Relaxed structures: I41/amd YSi2(001) on R3m MoS2(0001)

5 cells of YSi2(001) on 9 of MoS2(0001), with [1-10] along [10-10]; the film is strained by +2.3% and −1.5% in the plane and −0.4% along its normal. The learned potential PET-MAD placed the film on the substrate, for up to three pairs of terminations. DFT then relaxed up to 6 Å on each side of the interface, with the rest of the substrate held and the rest of the film rigid, and the same atoms of each slab alone.

The strained slab of I41/amd YSi2(001) alone (40 Si and 20 Y atoms), relaxed in r2SCAN+rVV10:
60
Lattice="0 5.5037 0 -14.299 -2.7519 0 0 0 25.92" pbc="T T F"
Si -12.099 0.954 6.57
Si -6.379 0.954 6.57
Si -0.659 0.954 6.57
Si -9.239 3.706 6.57
Si -3.519 3.706 6.57
Y -12.098 -1.797 7.694
Y -9.239 0.954 7.694
Y -3.519 0.954 7.694
Y -6.379 3.706 7.694
Y -0.659 3.706 7.694
Si -12.099 0.955 8.842
Si -6.379 0.955 8.842
Si -0.659 0.955 8.842
Si -9.239 3.707 8.842
Si -3.519 3.707 8.842
Si -13.528 -0.422 10.047
Si -7.808 -0.422 10.047
Si -10.668 2.33 10.047
Si -4.948 2.33 10.047
Si -2.088 5.082 10.047
Y -10.669 -0.422 11.238
Y -4.949 -0.422 11.238
Y -13.528 2.33 11.238
Y -7.809 2.33 11.238
Y -2.089 2.33 11.238
Si -13.531 -0.425 12.336
Si -7.811 -0.425 12.336
Si -10.671 2.327 12.336
Si -4.952 2.327 12.336
Si -2.092 5.079 12.336
Si -12.094 -1.792 13.576
Si -9.234 0.959 13.576
Si -3.514 0.959 13.576
Si -6.374 3.711 13.576
Si -0.654 3.711 13.576
Y -12.096 0.959 14.691
Y -6.376 0.959 14.691
Y -0.657 0.959 14.691
Y -9.236 3.711 14.691
Y -3.517 3.711 14.691
Si -12.094 -1.794 15.883
Si -9.234 0.958 15.883
Si -3.514 0.958 15.883
Si -6.374 3.71 15.883
Si -0.654 3.71 15.883
Si -10.669 -0.413 17.124
Si -4.949 -0.413 17.124
Si -13.528 2.338 17.124
Si -7.809 2.338 17.124
Si -2.089 2.338 17.124
Y -13.524 -0.418 18.319
Y -7.804 -0.418 18.319
Y -10.664 2.334 18.319
Y -4.945 2.334 18.319
Y -2.085 5.085 18.319
Si -10.668 -0.422 19.41
Si -4.948 -0.422 19.41
Si -13.528 2.33 19.41
Si -7.808 2.33 19.41
Si -2.088 2.33 19.41
